Relaxed structures: β-Al1.5In0.5O3/β-AlIn0.5Ga0.5O3 on β-Ga2O3(010)

Each layer is strained to the substrate's lattice, and an alloy is one ordered cell. In a superlattice, the layers' middles were held while the interfaces relaxed.

A superlattice of the two layers (Al35Ga7In14O84), relaxed in r2SCAN:
140
Lattice="5.809 0 0 -2.9251 11.8998 0 0 0 21.5253" pbc="T T T"
O 2.726 1.834 -0.002
In 2.924 3.996 -0.001
In -0.041 7.903 -0.001
O 0.157 10.065 -0.002
O 0.078 5.744 0.055
O 2.806 6.155 0.056
O 4.323 0.113 1.519
Al 1.302 1.721 1.516
O 1.408 3.69 1.52
O 4.317 3.928 1.528
Al 0.006 4.777 1.544
Al 2.878 7.123 1.544
O -1.433 7.971 1.528
O 1.476 8.209 1.52
Al 1.581 10.179 1.516
O -1.44 11.788 1.519
Al 4.34 1.008 3.049
O 0.155 1.748 3.05
In 2.917 4.024 3.049
In -0.033 7.876 3.049
O 2.728 10.153 3.049
Al -1.456 10.892 3.049
O 2.729 1.855 3.052
O 0.084 5.7 3.06
O 2.799 6.199 3.06
O 0.155 10.045 3.051
O 4.317 0.108 4.579
Al 1.305 1.728 4.579
O 1.409 3.698 4.579
O 4.307 3.95 4.579
Al 0.005 4.781 4.579
Al 2.879 7.119 4.579
O -1.423 7.95 4.579
O 1.475 8.202 4.579
Al 1.579 10.171 4.579
O -1.433 11.792 4.579
Al 4.338 1.009 6.105
O 0.153 1.749 6.105
O 2.728 1.858 6.105
In 2.916 4.031 6.105
O 0.086 5.696 6.105
O 2.798 6.204 6.105
In -0.032 7.869 6.105
O 0.156 10.042 6.105
O 2.731 10.15 6.105
Al -1.454 10.89 6.105
O 4.32 0.11 7.635
Al 1.307 1.723 7.638
O 1.408 3.694 7.634
O 4.307 3.939 7.633
Al 0.002 4.773 7.613
Al 2.877 7.122 7.631
O -1.43 7.966 7.628
O 1.474 8.208 7.636
Al 1.584 10.175 7.634
O -1.436 11.788 7.634
O 0.083 5.742 9.093
Al 4.338 1.008 9.167
O 0.156 1.744 9.168
O 2.725 1.844 9.152
In 2.913 4.021 9.155
O 2.805 6.2 9.157
In -0.042 7.898 9.163
O 0.154 10.056 9.169
O 2.727 10.156 9.17
Al -1.458 10.898 9.168
O 4.323 0.117 10.702
Al 1.299 1.713 10.704
O 1.45 3.659 10.701
O 4.287 3.853 10.692
Ga -0.001 4.793 10.676
Al 2.872 7.124 10.676
O -1.434 7.965 10.693
O 1.471 8.212 10.701
Al 1.583 10.184 10.704
O -1.442 11.786 10.702
Al 4.341 1.002 12.243
O 0.158 1.738 12.245
O 2.723 1.824 12.244
In 2.922 3.991 12.238
O 0.074 5.784 12.234
O 2.809 6.152 12.167
In -0.05 7.927 12.23
O 0.155 10.075 12.226
O 2.725 10.162 12.243
Al -1.461 10.904 12.242
O 4.328 0.118 13.783
Al 1.299 1.704 13.783
O 1.455 3.654 13.787
O 4.292 3.852 13.778
Ga 0.007 4.789 13.783
Ga 2.872 7.101 13.761
O -1.416 8.047 13.782
O 1.428 8.247 13.784
Al 1.592 10.193 13.788
O -1.444 11.779 13.784
Al 4.345 0.993 15.33
O 0.162 1.731 15.33
O 2.725 1.809 15.33
In 2.934 3.96 15.33
O 0.07 5.792 15.33
O 2.814 6.107 15.33
In -0.05 7.94 15.33
O 0.159 10.091 15.33
O 2.722 10.169 15.33
Al -1.461 10.906 15.33
O 4.332 0.122 16.879
Al 1.294 1.701 16.879
O 1.455 3.648 16.879
O 4.3 3.84 16.879
Ga 0.01 4.788 16.879
Ga 2.874 7.112 16.879
O -1.416 8.06 16.879
O 1.428 8.252 16.879
Al 1.59 10.199 16.879
O -1.448 11.777 16.879
Al 4.343 0.996 18.425
O 0.16 1.734 18.425
O 2.724 1.813 18.427
In 2.932 3.968 18.425
O 0.069 5.785 18.436
O 2.813 6.113 18.435
In -0.048 7.931 18.425
O 0.16 10.087 18.428
O 2.724 10.167 18.425
Al -1.459 10.904 18.425
O 4.324 0.119 19.97
Al 1.297 1.709 19.967
O 1.456 3.656 19.97
O 4.29 3.859 19.979
Ga 0.008 4.792 19.996
Ga 2.875 7.106 19.995
O -1.406 8.039 19.978
O 1.427 8.243 19.971
Al 1.587 10.192 19.966
O -1.441 11.782 19.97
Al 4.341 1.003 21.508
O 0.157 1.741 21.505
O 2.726 10.159 21.505
Al -1.458 10.898 21.509
